Relaxed structures from a DFT study of the etch step *ReO + *O → ReO2(g) (the Re is an adatom, and takes O from the terrace) on Re(0001) with 1.0 O per nm² on its terrace

They can include metastable forms and reference structures, such as a clean host or a free molecule. Learned potentials proposed many of the starting structures, and made any amorphous part.

A slab (2 O and 65 Re atoms), relaxed in r2SCAN+rVV10 with the first 32 atoms held:
67
Lattice="11.006 0 0 -5.503 9.5315 0 0 0 22.5" pbc="T T F"
Re 0 1.589 6
Re 2.752 1.589 6
Re 5.503 1.589 6
Re 8.255 1.589 6
Re -1.376 3.971 6
Re 1.376 3.971 6
Re 4.127 3.971 6
Re 6.879 3.971 6
Re -2.752 6.354 6
Re 0 6.354 6
Re 2.752 6.354 6
Re 5.503 6.354 6
Re -4.127 8.737 6
Re -1.376 8.737 6
Re 1.376 8.737 6
Re 4.127 8.737 6
Re 1.376 0.794 8.226
Re 4.127 0.794 8.226
Re 6.879 0.794 8.226
Re 9.63 0.794 8.226
Re 0 3.177 8.226
Re 2.752 3.177 8.226
Re 5.503 3.177 8.226
Re 8.255 3.177 8.226
Re -1.376 5.56 8.226
Re 1.376 5.56 8.226
Re 4.127 5.56 8.226
Re 6.879 5.56 8.226
Re -2.752 7.943 8.226
Re 0 7.943 8.226
Re 2.752 7.943 8.226
Re 5.503 7.943 8.226
Re -0.01 1.576 10.503
Re 2.751 1.608 10.527
Re 5.502 1.576 10.499
Re 8.259 1.586 10.518
Re -1.378 3.971 10.544
Re 1.383 3.967 10.523
Re 4.099 3.958 10.528
Re 6.875 3.974 10.504
Re -2.754 6.355 10.513
Re -0.005 6.36 10.451
Re 5.511 6.367 10.457
Re -4.127 8.739 10.504
Re -1.377 8.745 10.503
Re 1.382 8.735 10.515
Re 4.126 8.739 10.513
Re 2.757 6.351 10.574
Re 9.633 0.743 12.592
Re 1.369 0.777 12.589
Re 4.135 0.786 12.6
Re 6.875 0.791 12.594
Re 0.05 3.132 12.624
Re 8.201 3.135 12.648
Re 5.506 3.171 12.562
Re -1.369 5.599 12.637
Re 6.867 5.573 12.584
Re -2.747 7.943 12.602
Re 0.001 7.947 12.59
Re 5.512 7.944 12.598
Re 2.739 7.964 12.645
Re 1.33 5.636 12.685
Re 4.218 5.586 12.704
Re 2.728 3.132 12.879
O -1.376 3.941 13.794
Re 2.762 5.127 14.528
O 2.784 3.326 14.918

A slab (2 O and 65 Re atoms), relaxed in r2SCAN+rVV10 with the first 32 atoms held:
67
Lattice="11.006 0 0 -5.503 9.5315 0 0 0 22.5" pbc="T T F"
Re 0 1.589 6
Re 2.752 1.589 6
Re 5.503 1.589 6
Re 8.255 1.589 6
Re -1.376 3.971 6
Re 1.376 3.971 6
Re 4.127 3.971 6
Re 6.879 3.971 6
Re -2.752 6.354 6
Re 0 6.354 6
Re 2.752 6.354 6
Re 5.503 6.354 6
Re -4.127 8.737 6
Re -1.376 8.737 6
Re 1.376 8.737 6
Re 4.127 8.737 6
Re 1.376 0.794 8.226
Re 4.127 0.794 8.226
Re 6.879 0.794 8.226
Re 9.63 0.794 8.226
Re 0 3.177 8.226
Re 2.752 3.177 8.226
Re 5.503 3.177 8.226
Re 8.255 3.177 8.226
Re -1.376 5.56 8.226
Re 1.376 5.56 8.226
Re 4.127 5.56 8.226
Re 6.879 5.56 8.226
Re -2.752 7.943 8.226
Re 0 7.943 8.226
Re 2.752 7.943 8.226
Re 5.503 7.943 8.226
Re -0.005 6.352 10.443
Re -0.008 1.594 10.512
Re 2.745 1.577 10.453
Re 5.497 1.587 10.504
Re 8.256 1.585 10.515
Re -1.377 3.97 10.55
Re 4.125 3.991 10.525
Re 6.889 3.976 10.496
Re -2.755 6.349 10.505
Re 2.776 6.346 10.539
Re 5.487 6.345 10.529
Re -4.132 8.732 10.503
Re -1.382 8.738 10.516
Re 1.378 8.735 10.512
Re 4.136 8.748 10.503
Re 1.376 3.982 10.57
Re 1.381 0.792 12.583
Re 4.147 0.786 12.605
Re 6.884 0.801 12.597
Re 9.635 0.754 12.591
Re 5.509 3.184 12.561
Re 8.203 3.151 12.64
Re -1.359 5.611 12.638
Re 6.856 5.579 12.582
Re -2.759 7.932 12.605
Re -0.002 7.966 12.593
Re 2.743 7.958 12.586
Re 5.517 7.965 12.6
Re 0.04 3.129 12.682
Re 2.747 3.089 12.694
Re 1.341 5.651 12.7
Re 4.19 5.579 12.888
O -1.408 3.971 13.816
Re 2.46 4.599 14.525
O 4.007 5.513 14.925

A slab (2 O and 65 Re atoms), relaxed in r2SCAN+rVV10 with the first 32 atoms held:
67
Lattice="11.006 0 0 -5.503 9.5315 0 0 0 22.5" pbc="T T F"
Re 0 1.589 6
Re 2.752 1.589 6
Re 5.503 1.589 6
Re 8.255 1.589 6
Re -1.376 3.971 6
Re 1.376 3.971 6
Re 4.127 3.971 6
Re 6.879 3.971 6
Re -2.752 6.354 6
Re 0 6.354 6
Re 2.752 6.354 6
Re 5.503 6.354 6
Re -4.127 8.737 6
Re -1.376 8.737 6
Re 1.376 8.737 6
Re 4.127 8.737 6
Re 1.376 0.794 8.226
Re 4.127 0.794 8.226
Re 6.879 0.794 8.226
Re 9.63 0.794 8.226
Re 0 3.177 8.226
Re 2.752 3.177 8.226
Re 5.503 3.177 8.226
Re 8.255 3.177 8.226
Re -1.376 5.56 8.226
Re 1.376 5.56 8.226
Re 4.127 5.56 8.226
Re 6.879 5.56 8.226
Re -2.752 7.943 8.226
Re 0 7.943 8.226
Re 2.752 7.943 8.226
Re 5.503 7.943 8.226
Re 2.746 1.591 10.548
Re 5.506 1.591 10.513
Re 8.255 1.587 10.515
Re -1.373 3.972 10.469
Re 4.131 3.974 10.485
Re 6.875 3.973 10.506
Re -2.749 6.357 10.506
Re 2.751 6.364 10.515
Re 5.507 6.357 10.507
Re -4.125 8.735 10.492
Re -1.374 8.733 10.508
Re 1.382 8.737 10.512
Re 4.125 8.734 10.515
Re 0.006 1.583 10.554
Re 1.368 3.969 10.55
Re 0.001 6.358 10.554
Re 4.122 0.787 12.604
Re 6.878 0.786 12.598
Re 9.618 0.796 12.627
Re 5.518 3.173 12.61
Re 8.232 3.171 12.597
Re 4.144 5.577 12.596
Re 6.885 5.56 12.596
Re -2.778 7.946 12.591
Re 5.498 7.921 12.613
Re 0.009 8.007 12.645
Re 2.788 7.966 12.592
Re 1.385 0.718 12.695
Re -0.101 3.178 12.659
Re 2.827 3.223 12.664
Re -1.416 5.536 12.65
Re 1.438 5.535 12.668
O -0.001 6.377 13.806
Re 1.356 2.413 14.532
O 1.278 2.369 16.237

A molecule (2 O and 1 Re atoms, net moment 1 μB), relaxed in r2SCAN+rVV10:
3
pbc="F F F"
Re 0.151 -0.291 -0.496
O 0.372 -0.956 1.032
O -0.524 1.247 -0.536

A molecule (2 O and 1 Re atoms, net moment 3 μB), relaxed in r2SCAN+rVV10:
3
pbc="F F F"
Re -0.004 -0.168 -0.445
O 1.55 0.069 0.216
O -1.546 0.099 0.229

A slab (2 O and 65 Re atoms), relaxed in r2SCAN+rVV10 with the first 32 atoms held:
67
Lattice="11.006 0 0 -5.503 9.5315 0 0 0 22.5" pbc="T T F"
Re 0 1.589 6
Re 2.752 1.589 6
Re 5.503 1.589 6
Re 8.255 1.589 6
Re -1.376 3.971 6
Re 1.376 3.971 6
Re 4.127 3.971 6
Re 6.879 3.971 6
Re -2.752 6.354 6
Re 0 6.354 6
Re 2.752 6.354 6
Re 5.503 6.354 6
Re -4.127 8.737 6
Re -1.376 8.737 6
Re 1.376 8.737 6
Re 4.127 8.737 6
Re 1.376 0.794 8.226
Re 4.127 0.794 8.226
Re 6.879 0.794 8.226
Re 9.63 0.794 8.226
Re 0 3.177 8.226
Re 2.752 3.177 8.226
Re 5.503 3.177 8.226
Re 8.255 3.177 8.226
Re -1.376 5.56 8.226
Re 1.376 5.56 8.226
Re 4.127 5.56 8.226
Re 6.879 5.56 8.226
Re -2.752 7.943 8.226
Re 0 7.943 8.226
Re 2.752 7.943 8.226
Re 5.503 7.943 8.226
Re -1.382 3.982 10.439
Re 4.133 3.982 10.439
Re 0.031 1.567 10.535
Re 2.721 1.567 10.535
Re 5.504 1.585 10.511
Re 8.254 1.585 10.511
Re 6.879 3.979 10.521
Re 0.012 6.349 10.53
Re 2.74 6.349 10.53
Re -2.751 6.36 10.502
Re 5.503 6.36 10.502
Re -4.127 8.731 10.534
Re -1.375 8.73 10.49
Re 1.376 8.738 10.517
Re 4.127 8.73 10.49
Re 1.376 4.008 10.579
Re 4.127 0.768 12.58
Re 6.879 0.775 12.612
Re 9.631 0.768 12.579
Re -0.156 3.157 12.595
Re 2.907 3.157 12.595
Re 5.533 3.167 12.601
Re 8.225 3.167 12.601
Re -1.396 5.566 12.572
Re 4.147 5.566 12.572
Re 6.879 5.599 12.61
Re -0.005 7.931 12.597
Re 2.756 7.931 12.597
Re -2.75 7.971 12.612
Re 5.501 7.971 12.612
Re 1.376 5.549 12.841
Re 1.376 0.78 12.997
Re 1.375 3.217 14.485
O 1.375 1.393 14.905
O 1.376 5.007 14.852

A slab (2 O and 65 Re atoms), relaxed in r2SCAN+rVV10 with the first 32 atoms held:
67
Lattice="11.006 0 0 -5.503 9.5315 0 0 0 22.5" pbc="T T F"
Re 0 1.589 6
Re 2.752 1.589 6
Re 5.503 1.589 6
Re 8.255 1.589 6
Re -1.376 3.971 6
Re 1.376 3.971 6
Re 4.127 3.971 6
Re 6.879 3.971 6
Re -2.752 6.354 6
Re 0 6.354 6
Re 2.752 6.354 6
Re 5.503 6.354 6
Re -4.127 8.737 6
Re -1.376 8.737 6
Re 1.376 8.737 6
Re 4.127 8.737 6
Re 1.376 0.794 8.226
Re 4.127 0.794 8.226
Re 6.879 0.794 8.226
Re 9.63 0.794 8.226
Re 0 3.177 8.226
Re 2.752 3.177 8.226
Re 5.503 3.177 8.226
Re 8.255 3.177 8.226
Re -1.376 5.56 8.226
Re 1.376 5.56 8.226
Re 4.127 5.56 8.226
Re 6.879 5.56 8.226
Re -2.752 7.943 8.226
Re 0 7.943 8.226
Re 2.752 7.943 8.226
Re 5.503 7.943 8.226
Re 0.003 1.59 10.485
Re 2.754 1.592 10.503
Re 5.505 1.587 10.518
Re 8.252 1.59 10.524
Re -1.379 3.983 10.511
Re 4.125 3.968 10.504
Re 6.879 3.974 10.501
Re -2.755 6.357 10.52
Re -0.012 6.352 10.511
Re 2.752 6.351 10.486
Re 5.505 6.353 10.516
Re -4.125 8.736 10.516
Re -1.378 8.735 10.501
Re 1.373 8.738 10.524
Re 4.131 8.735 10.509
Re 1.391 3.963 10.622
Re 1.36 0.797 12.575
Re 4.131 0.784 12.59
Re 6.874 0.797 12.616
Re 9.618 0.778 12.601
Re 5.514 3.179 12.59
Re 8.241 3.178 12.597
Re -1.375 5.56 12.617
Re 4.117 5.573 12.576
Re 6.881 5.554 12.606
Re -2.745 7.944 12.607
Re 5.51 7.94 12.612
Re -0.007 7.954 12.597
Re 2.759 7.96 12.602
Re -0.073 3.125 12.693
Re 1.383 5.648 12.692
Re 2.797 3.152 12.758
Re 0.991 4.196 14.687
O 2.558 3.296 14.812
O -0.054 4.812 15.892

A slab (2 O and 65 Re atoms), relaxed in r2SCAN+rVV10 with the first 32 atoms held:
67
Lattice="11.006 0 0 -5.503 9.5315 0 0 0 22.5" pbc="T T F"
Re 0 1.589 6
Re 2.752 1.589 6
Re 5.503 1.589 6
Re 8.255 1.589 6
Re -1.376 3.971 6
Re 1.376 3.971 6
Re 4.127 3.971 6
Re 6.879 3.971 6
Re -2.752 6.354 6
Re 0 6.354 6
Re 2.752 6.354 6
Re 5.503 6.354 6
Re -4.127 8.737 6
Re -1.376 8.737 6
Re 1.376 8.737 6
Re 4.127 8.737 6
Re 1.376 0.794 8.226
Re 4.127 0.794 8.226
Re 6.879 0.794 8.226
Re 9.63 0.794 8.226
Re 0 3.177 8.226
Re 2.752 3.177 8.226
Re 5.503 3.177 8.226
Re 8.255 3.177 8.226
Re -1.376 5.56 8.226
Re 1.376 5.56 8.226
Re 4.127 5.56 8.226
Re 6.879 5.56 8.226
Re -2.752 7.943 8.226
Re 0 7.943 8.226
Re 2.752 7.943 8.226
Re 5.503 7.943 8.226
Re 4.144 3.99 10.433
Re 0.002 1.586 10.526
Re 2.747 1.562 10.533
Re 5.496 1.583 10.534
Re 8.247 1.583 10.519
Re -1.391 3.984 10.454
Re 6.88 3.976 10.513
Re 0.012 6.343 10.533
Re 2.738 6.349 10.524
Re -2.752 6.362 10.519
Re 5.513 6.364 10.515
Re -4.124 8.737 10.525
Re -1.377 8.736 10.521
Re 1.376 8.733 10.518
Re 4.119 8.733 10.506
Re 1.374 3.981 10.583
Re 6.863 0.78 12.609
Re 9.618 0.774 12.587
Re 2.915 3.217 12.583
Re 5.565 3.19 12.595
Re 8.236 3.154 12.607
Re -1.385 5.564 12.591
Re 4.149 5.571 12.571
Re 6.876 5.571 12.622
Re -2.745 7.913 12.61
Re 2.754 7.935 12.604
Re -0.015 7.957 12.593
Re 5.506 7.959 12.611
Re 1.314 0.755 12.689
Re 4.151 0.771 12.671
Re -0.143 3.174 12.653
Re 1.366 5.567 12.785
O 2.637 1.643 14.016
Re 1.448 3.426 14.452
O 1.251 5.128 14.938
